Relaxed structures: P4/nmm SrHCl(001) on I4/mmm Ca2ZnN2(001)

4 cells of SrHCl(001) on 5 of Ca2ZnN2(001), with [010] along [2-10]; the film is strained by −2.5% and −2.5% in the plane and +3.0% along its normal. The learned potential PET-MAD placed the film on the substrate, for up to three pairs of terminations. DFT then relaxed up to 6 Å on each side of the interface, with the rest of the substrate held and the rest of the film rigid, and the same atoms of each slab alone.

The interface (40 Ca, 24 Cl, 24 H, 40 N, 24 Sr and 20 Zn atoms), relaxed in r2SCAN+rVV10:
172
Lattice="3.5633 7.1265 0 -7.1265 3.5633 0 0 0 60.48" pbc="T T F"
Ca 0.001 0.002 7.515
Ca -3.562 3.565 7.515
Ca 0.001 3.565 7.515
Ca -3.562 7.128 7.515
Ca 0.001 7.128 7.515
N -1.784 1.784 7.757
N -5.347 5.347 7.757
N -1.784 5.347 7.757
N 1.78 5.347 7.757
N -1.784 8.911 7.757
Zn -1.78 1.784 9.584
Zn -5.344 5.347 9.584
Zn -1.78 5.347 9.584
Zn 1.783 5.347 9.584
Zn -1.78 8.91 9.584
N -1.779 1.78 11.403
N -5.343 5.343 11.403
N -1.779 5.343 11.403
N 1.784 5.343 11.403
N -1.779 8.906 11.403
Ca 0 -0.001 11.606
Ca -3.563 3.562 11.606
Ca 0 3.562 11.606
Ca -3.563 7.126 11.606
Ca 0 7.126 11.606
Ca -1.782 1.782 13.773
Ca -5.345 5.345 13.773
Ca -1.782 5.345 13.773
Ca 1.782 5.345 13.773
Ca -1.782 8.908 13.773
N 0 0 13.986
N -3.563 3.563 13.986
N 0 3.563 13.986
N -3.563 7.127 13.986
N 0 7.127 13.986
Zn 0 0 15.812
Zn -3.563 3.563 15.812
Zn 0 3.563 15.812
Zn -3.563 7.127 15.812
Zn 0 7.127 15.812
N 0 0 17.638
N -3.563 3.563 17.638
N 0 3.563 17.638
N -3.563 7.127 17.638
N 0 7.127 17.638
Ca -1.782 1.782 17.851
Ca -5.345 5.345 17.851
Ca -1.782 5.345 17.851
Ca 1.782 5.345 17.851
Ca -1.782 8.908 17.851
Ca 0 0 20.038
Ca -3.563 3.563 20.038
Ca 0 3.563 20.038
Ca -3.563 7.127 20.038
Ca 0 7.127 20.038
N -1.782 1.782 20.25
N -5.345 5.345 20.25
N -1.782 5.345 20.25
N 1.782 5.345 20.25
N -1.782 8.908 20.25
Zn -1.782 1.782 22.077
Zn -5.345 5.345 22.077
Zn -1.782 5.345 22.077
Zn 1.782 5.345 22.077
Zn -1.782 8.908 22.077
N -1.782 1.782 23.903
N -5.345 5.345 23.903
N -1.782 5.345 23.903
N 1.782 5.345 23.903
N -1.782 8.908 23.903
Ca 0 0 24.116
Ca -3.563 3.563 24.116
Ca 0 3.563 24.116
Ca -3.563 7.127 24.116
Ca 0 7.127 24.116
Ca -1.781 1.776 26.297
Ca -5.339 5.344 26.297
Ca -1.778 5.338 26.296
Ca 1.783 5.343 26.29
Ca -1.782 8.907 26.298
N -7.123 3.563 26.506
N -3.561 3.56 26.546
N 0.002 3.558 26.488
N -3.559 7.124 26.498
N -0.001 7.125 26.496
Zn 0.016 3.525 28.309
Zn -7.111 3.582 28.329
Zn -3.533 7.118 28.32
Zn -0.027 7.117 28.318
Zn -3.554 3.537 28.375
N 0.032 3.531 30.129
N -3.54 7.115 30.143
N -0.001 7.09 30.14
N -3.541 3.533 30.213
N -3.557 10.682 30.154
Ca 1.788 5.336 30.282
Ca -1.784 1.728 30.401
Ca -1.742 5.287 30.383
Ca -5.292 5.355 30.404
Ca -1.804 8.904 30.417
Cl -0.786 4.188 33.415
Cl -4.387 5.89 33.395
Cl 1.088 7.708 33.405
Cl -2.517 9.41 33.396
Sr 0.131 1.446 34.549
Sr -3.431 3.24 34.495
Sr 1.915 5.008 34.577
Sr -1.643 6.801 34.554
H -1.649 2.349 35.972
H 1.018 3.23 35.982
H -5.212 4.11 35.97
H -2.553 5.017 35.972
H 0.139 5.913 35.983
H 2.819 6.786 35.981
H -3.431 7.676 35.98
H -0.747 8.58 35.971
Sr -0.764 4.123 37.417
Sr -4.323 5.896 37.423
Sr 1.029 7.691 37.419
Sr -2.531 9.463 37.425
Cl 0.135 1.448 38.482
Cl -3.429 3.23 38.482
Cl 1.916 5.012 38.482
Cl -1.647 6.793 38.482
Cl -0.755 4.121 40.573
Cl -4.319 5.903 40.573
Cl 1.026 7.685 40.573
Cl -2.537 9.466 40.573
Sr 0.134 1.448 41.654
Sr -3.429 3.23 41.654
Sr 1.916 5.011 41.654
Sr -1.647 6.793 41.654
H -1.647 2.339 43.102
H 1.025 3.23 43.102
H -5.211 4.12 43.102
H -2.538 5.011 43.102
H 0.134 5.902 43.102
H 2.807 6.793 43.102
H -3.429 7.684 43.102
H -0.756 8.575 43.102
Sr -0.757 4.121 44.55
Sr -4.32 5.902 44.55
Sr 1.025 7.684 44.55
Sr -2.539 9.466 44.55
Cl 0.135 1.448 45.629
Cl -3.429 3.23 45.629
Cl 1.916 5.012 45.629
Cl -1.647 6.793 45.629
Cl -0.755 4.121 47.721
Cl -4.319 5.903 47.721
Cl 1.026 7.685 47.721
Cl -2.537 9.466 47.721
Sr 0.13 1.45 48.817
Sr -3.433 3.231 48.817
Sr 1.912 5.013 48.817
Sr -1.652 6.795 48.817
H -1.646 2.339 50.255
H 1.021 3.23 50.255
H -5.21 4.12 50.255
H -2.542 5.012 50.255
H 0.135 5.902 50.255
H 2.803 6.794 50.255
H -3.428 7.684 50.255
H -0.76 8.575 50.255
Sr -0.755 4.121 51.692
Sr -4.318 5.902 51.692
Sr 1.027 7.684 51.692
Sr -2.537 9.466 51.692
Cl 0.136 1.45 52.864
Cl -3.427 3.232 52.864
Cl 1.918 5.014 52.864
Cl -1.646 6.795 52.864

The strained slab of P4/nmm SrHCl(001) alone (24 Cl, 24 H and 24 Sr atoms), relaxed in r2SCAN+rVV10:
72
Lattice="3.5633 7.1265 0 -7.1265 3.5633 0 0 0 33.6" pbc="T T F"
Cl -0.748 4.108 7.036
Cl -4.311 5.89 7.036
Cl 1.034 7.671 7.036
Cl -2.529 9.453 7.036
Sr 0.143 1.434 8.207
Sr -3.421 3.216 8.207
Sr 1.924 4.998 8.207
Sr -1.639 6.779 8.207
H -1.641 2.324 9.645
H 1.033 3.213 9.646
H -5.204 4.105 9.645
H -2.53 4.994 9.646
H 0.141 5.887 9.645
H 2.815 6.776 9.646
H -3.422 7.668 9.645
H -0.748 8.558 9.646
Sr -0.748 4.104 11.086
Sr -4.311 5.886 11.086
Sr 1.034 7.668 11.086
Sr -2.529 9.449 11.086
Cl 0.143 1.431 12.181
Cl -3.421 3.213 12.181
Cl 1.924 4.994 12.181
Cl -1.639 6.776 12.181
Cl -0.747 4.104 14.273
Cl -4.311 5.886 14.273
Cl 1.034 7.667 14.273
Cl -2.529 9.449 14.273
Sr 0.142 1.431 15.354
Sr -3.421 3.212 15.354
Sr 1.924 4.994 15.354
Sr -1.639 6.776 15.354
H -1.639 2.321 16.802
H 1.033 3.212 16.802
H -5.203 4.103 16.802
H -2.53 4.994 16.802
H 0.142 5.885 16.802
H 2.815 6.776 16.802
H -3.421 7.666 16.802
H -0.748 8.557 16.802
Sr -0.749 4.103 18.249
Sr -4.312 5.885 18.249
Sr 1.033 7.667 18.249
Sr -2.53 9.448 18.249
Cl 0.143 1.431 19.329
Cl -3.421 3.213 19.329
Cl 1.924 4.994 19.329
Cl -1.639 6.776 19.329
Cl -0.747 4.104 21.42
Cl -4.311 5.886 21.42
Cl 1.034 7.667 21.42
Cl -2.529 9.449 21.42
Sr 0.138 1.432 22.516
Sr -3.425 3.214 22.516
Sr 1.92 4.995 22.516
Sr -1.643 6.777 22.516
H -1.638 2.321 23.954
H 1.029 3.213 23.955
H -5.202 4.103 23.954
H -2.534 4.995 23.955
H 0.143 5.885 23.954
H 2.811 6.776 23.955
H -3.42 7.666 23.954
H -0.752 8.558 23.955
Sr -0.747 4.103 25.392
Sr -4.31 5.885 25.392
Sr 1.035 7.667 25.392
Sr -2.529 9.448 25.392
Cl 0.144 1.433 26.564
Cl -3.419 3.215 26.564
Cl 1.926 4.996 26.564
Cl -1.638 6.778 26.564
